Relaxed point defects in Ca6Ge2O (P21/c)

Each is one defect in a periodic cell, named by the atoms that it adds and removes. Nearby atoms may have rearranged, and its site needn't be the most stable one. Unless it was free, the lattice is the bulk crystal's, which may come from another functional.

One interstitial Co atom (Ca36CoGe12O6, charge +3), relaxed in r2SCAN:
55
Lattice="6.7788 6.9097 -0.0026 6.7913 0 9.6315 6.7664 -6.9097 -9.6367" pbc="T T T"
Ca 13.277 0.44 -7.41
Ge 6.858 -3.6 -7.229
Ca 10.341 -3.59 -7.176
Ge 10.393 -0.408 -7.229
Co 12.404 -2.023 -7.116
Ca 8.881 1.429 -5.217
Ca 8.202 -2.1 -5.111
Ca 8.845 -5.464 -5.029
O 10.088 -3.509 -4.762
Ca 12.112 -4.755 -4.492
Ca 11.48 -1.507 -4.506
Ca 12.075 2.114 -4.438
Ge 13.501 -3.069 -2.466
Ge 10.263 0.332 -2.455
Ca 9.642 3.368 -2.473
Ca 9.667 -3.552 -2.447
Ge 6.665 -3.069 -2.421
Ca 7.253 -0.044 -2.369
Ge 16.999 0.298 -2.409
Ca 14.034 -0.105 -2.324
Ca 12.253 -4.892 -0.481
Ca 11.606 -1.355 -0.395
Ca 4.806 -1.303 -0.42
Ca 5.474 2.023 -0.37
Ca 12.279 1.992 -0.372
Ca 18.424 -1.333 -0.303
O 6.788 -0.005 -0.043
O 13.585 -0.021 0
Ca 2.031 1.367 0.117
Ca 8.093 -2.02 0.316
Ca 14.901 -2 0.282
Ca 8.769 1.312 0.334
Ca 15.578 1.28 0.4
Ca 8.031 4.989 0.394
Ca 6.354 0.02 2.297
Ca 13.015 0.005 2.325
Ge 6.899 2.972 2.349
Ca 10.667 -3.352 2.438
Ge 10.042 -0.379 2.392
Ge 3.332 -0.197 2.385
Ge 13.677 3.025 2.366
Ca 10.707 3.592 2.441
Ca 8.132 4.819 4.309
Ca 8.226 -2.15 4.409
Ca 8.913 1.479 4.445
O 10.208 3.496 4.745
O 16.944 3.441 4.804
Ca 11.501 -1.476 5.148
Ca 11.474 5.492 5.121
Ca 12.17 2.14 5.157
Ca 9.747 3.483 7.085
Ca 7.277 -0.093 7.211
Ge 10.298 0.394 7.151
Ge 13.474 3.842 7.207
O 6.873 0.133 9.495

One interstitial Co atom (Ca36CoGe12O6, charge +1), relaxed in r2SCAN:
55
Lattice="6.7788 6.9097 -0.0026 6.7913 0 9.6315 6.7664 -6.9097 -9.6367" pbc="T T T"
Ca 13.258 0.396 -7.348
Ge 6.833 -3.592 -7.235
Ca 10.339 -3.632 -7.172
Co 12.314 -2.018 -7.16
Ge 10.347 -0.384 -7.224
Ca 8.843 1.438 -5.196
Ca 8.214 -2.082 -5.112
Ca 8.803 -5.464 -4.987
O 10.083 -3.518 -4.753
Ca 12.099 -4.785 -4.493
Ca 11.503 -1.498 -4.54
Ca 12.062 2.088 -4.435
Ge 13.505 -3.123 -2.451
Ca 9.646 3.371 -2.46
Ca 9.688 -3.535 -2.433
Ge 6.68 -3.097 -2.421
Ca 7.227 -0.051 -2.369
Ge 10.239 0.297 -2.429
Ge 16.994 0.267 -2.393
Ca 14.006 -0.126 -2.335
Ca 12.208 -4.911 -0.439
Ca 11.609 -1.388 -0.361
Ca 4.798 -1.344 -0.407
Ca 5.435 2.011 -0.35
Ca 12.238 1.977 -0.365
Ca 18.419 -1.362 -0.267
O 6.765 -0.013 -0.032
O 13.574 -0.024 0.001
Ca 1.987 1.381 0.124
Ca 8.115 -2.003 0.313
Ca 14.929 -1.987 0.289
Ca 8.735 1.347 0.339
Ca 15.55 1.321 0.375
Ca 8.038 4.982 0.414
Ca 6.334 0.021 2.314
Ca 13.043 0.01 2.338
Ca 10.641 -3.357 2.436
Ge 10.061 -0.333 2.397
Ge 3.302 -0.196 2.398
Ge 6.867 2.982 2.365
Ge 13.659 3.062 2.372
Ca 10.669 3.562 2.434
Ca 8.127 4.828 4.322
Ca 8.225 -2.117 4.431
Ca 8.858 1.477 4.466
O 16.932 3.443 4.812
O 10.189 3.49 4.754
Ca 11.524 -1.484 5.132
Ca 12.143 2.1 5.141
Ca 11.48 5.473 5.114
Ca 9.756 3.464 7.103
Ca 7.228 -0.104 7.223
Ge 10.269 0.348 7.151
Ge 13.466 3.8 7.21
O 6.852 0.12 9.515

One interstitial Co atom (Ca36CoGe12O6, charge -1), relaxed in r2SCAN:
55
Lattice="6.7788 6.9097 -0.0026 6.7913 0 9.6315 6.7664 -6.9097 -9.6367" pbc="T T T"
Ge 6.825 -3.559 -7.254
Ca 13.219 0.371 -7.303
Ca 10.376 -3.643 -7.189
Co 12.266 -2.014 -7.235
Ge 10.302 -0.361 -7.225
Ca 8.832 1.446 -5.187
Ca 8.243 -2.056 -5.129
Ca 8.785 -5.457 -4.995
O 10.091 -3.512 -4.771
O 10.152 3.448 -4.816
Ca 11.551 -1.482 -4.621
Ca 12.107 -4.81 -4.513
Ca 12.077 2.072 -4.43
Ca 9.72 -3.499 -2.455
Ge 6.695 -3.117 -2.397
Ge 13.501 -3.144 -2.447
Ca 14.002 -0.125 -2.37
Ca 7.217 -0.048 -2.363
Ge 10.232 0.277 -2.426
Ge 17.009 0.284 -2.399
Ca 9.657 3.372 -2.445
Ca 12.195 -4.924 -0.421
Ca 4.796 -1.351 -0.387
Ca 12.213 1.969 -0.355
Ca 11.629 -1.396 -0.347
Ca 5.422 2.013 -0.317
Ca 18.407 -1.358 -0.238
O 6.765 -0.016 -0.02
O 13.577 -0.013 -0.011
Ca 1.972 1.383 0.136
Ca 8.129 -1.984 0.302
Ca 14.959 -1.966 0.276
Ca 8.722 1.372 0.349
Ca 15.543 1.351 0.344
Ca 8.012 4.962 0.461
Ca 6.33 0.03 2.341
Ca 13.089 0.007 2.342
Ca 10.639 -3.361 2.439
Ge 10.092 -0.312 2.403
Ge 3.304 -0.207 2.393
Ge 6.852 2.972 2.385
Ge 13.664 3.088 2.367
Ca 10.653 3.552 2.431
Ca 8.123 4.848 4.312
Ca 8.233 -2.097 4.448
Ca 8.811 1.482 4.468
O 10.186 3.485 4.757
Ca 11.551 -1.493 5.128
Ca 12.13 2.075 5.131
Ca 11.493 5.466 5.118
Ge 10.264 0.321 7.14
Ca 9.75 3.439 7.106
Ca 7.224 -0.132 7.228
Ge 13.477 3.759 7.221
O 6.851 0.122 9.523

One interstitial Co atom (Ca36CoGe12O6, atomic moments summing to 1 μB), loosely relaxed in r2SCAN:
55
Lattice="6.7788 6.9097 -0.0026 6.7913 0 9.6315 6.7664 -6.9097 -9.6367" pbc="T T T"
Ca 13.278 0.445 -7.376
Ca 10.337 -3.611 -7.182
Ge 6.825 -3.546 -7.236
Ge 10.339 -0.364 -7.207
Co 12.402 -2.01 -7.093
Ca 8.826 1.44 -5.189
Ca 8.22 -2.044 -5.118
Ca 8.779 -5.45 -5.001
O 10.078 -3.51 -4.763
Ca 12.079 -4.827 -4.511
Ca 11.487 -1.505 -4.489
Ca 12.047 2.033 -4.465
Ge 13.5 -3.139 -2.468
Ca 9.675 3.373 -2.459
Ca 9.675 -3.551 -2.436
Ge 6.684 -3.139 -2.433
Ca 7.219 -0.069 -2.369
Ge 10.222 0.294 -2.401
Ge 16.996 0.261 -2.386
Ca 13.991 -0.103 -2.35
Ca 12.201 -4.906 -0.452
Ca 4.813 -1.373 -0.397
Ca 11.622 -1.399 -0.36
Ca 12.226 1.988 -0.351
Ca 18.423 -1.37 -0.254
Ca 5.423 1.994 -0.35
O 6.767 -0.017 -0.022
O 13.575 -0.013 -0.005
Ca 1.984 1.401 0.105
Ca 8.116 -2.008 0.308
Ca 14.933 -1.974 0.268
Ca 8.726 1.374 0.323
Ca 15.538 1.345 0.381
Ca 8.056 4.967 0.41
Ca 6.335 0.013 2.336
Ca 13.062 0.016 2.346
Ca 10.634 -3.358 2.427
Ge 10.076 -0.311 2.382
Ge 3.3 -0.19 2.372
Ge 6.886 2.96 2.375
Ge 13.65 3.092 2.39
Ca 10.647 3.553 2.424
Ca 8.142 4.881 4.345
Ca 8.242 -2.088 4.44
Ca 8.828 1.47 4.477
O 16.949 3.439 4.8
O 10.174 3.483 4.751
Ca 11.544 -1.493 5.124
Ca 12.119 2.066 5.139
Ca 11.491 5.469 5.107
Ca 9.746 3.469 7.103
Ca 7.228 -0.135 7.218
Ge 10.263 0.324 7.158
Ge 13.484 3.761 7.208
O 6.844 0.122 9.519

One interstitial Co atom (Ca36CoGe12O6, charge +2, atomic moments summing to 1.8 μB), loosely relaxed in r2SCAN:
55
Lattice="6.7788 6.9097 -0.0026 6.7913 0 9.6315 6.7664 -6.9097 -9.6367" pbc="T T T"
Ca 13.302 0.44 -7.377
Ge 6.889 -3.588 -7.265
Ge 10.355 -0.449 -7.263
Ca 10.294 -3.678 -7.128
Co 12.335 -2.008 -7.132
Ca 8.871 1.437 -5.23
Ca 8.214 -2.057 -5.112
Ca 8.8 -5.459 -4.964
O 10.098 -3.523 -4.755
Ca 12.105 -4.833 -4.489
Ca 11.5 -1.524 -4.474
Ca 12.059 2.088 -4.445
Ge 13.542 -3.115 -2.473
Ca 9.657 3.357 -2.47
Ca 9.677 -3.552 -2.426
Ge 6.707 -3.133 -2.449
Ca 7.27 -0.082 -2.383
Ge 16.974 0.244 -2.387
Ge 10.269 0.313 -2.443
Ca 13.989 -0.09 -2.328
Ca 12.232 -4.869 -0.449
Ca 4.839 -1.372 -0.418
Ca 11.61 -1.377 -0.37
Ca 18.491 -1.331 -0.358
Ca 5.479 1.964 -0.381
Ca 12.248 2.003 -0.352
O 6.793 0 -0.035
O 13.583 -0.011 0.005
Ca 1.972 1.388 0.107
Ca 8.126 -2.005 0.318
Ca 14.915 -1.934 0.27
Ca 8.761 1.367 0.33
Ca 8.102 4.964 0.347
Ca 15.561 1.342 0.404
Ca 6.347 0.031 2.327
Ge 6.835 2.995 2.344
Ca 10.677 -3.322 2.423
Ge 10.086 -0.321 2.378
Ge 3.291 -0.16 2.379
Ca 13.048 0.044 2.351
Ge 13.668 3.092 2.383
Ca 10.688 3.57 2.415
Ca 8.162 4.851 4.301
Ca 8.245 -2.096 4.412
Ca 8.861 1.467 4.444
O 10.186 3.495 4.732
O 10.183 -3.453 4.798
Ca 12.154 2.093 5.136
Ca 11.51 5.485 5.091
Ca 11.519 -1.442 5.165
Ca 9.762 3.497 7.038
Ca 7.281 -0.092 7.188
Ge 10.301 0.412 7.201
Ge 13.467 3.809 7.223
O 6.858 0.119 9.508
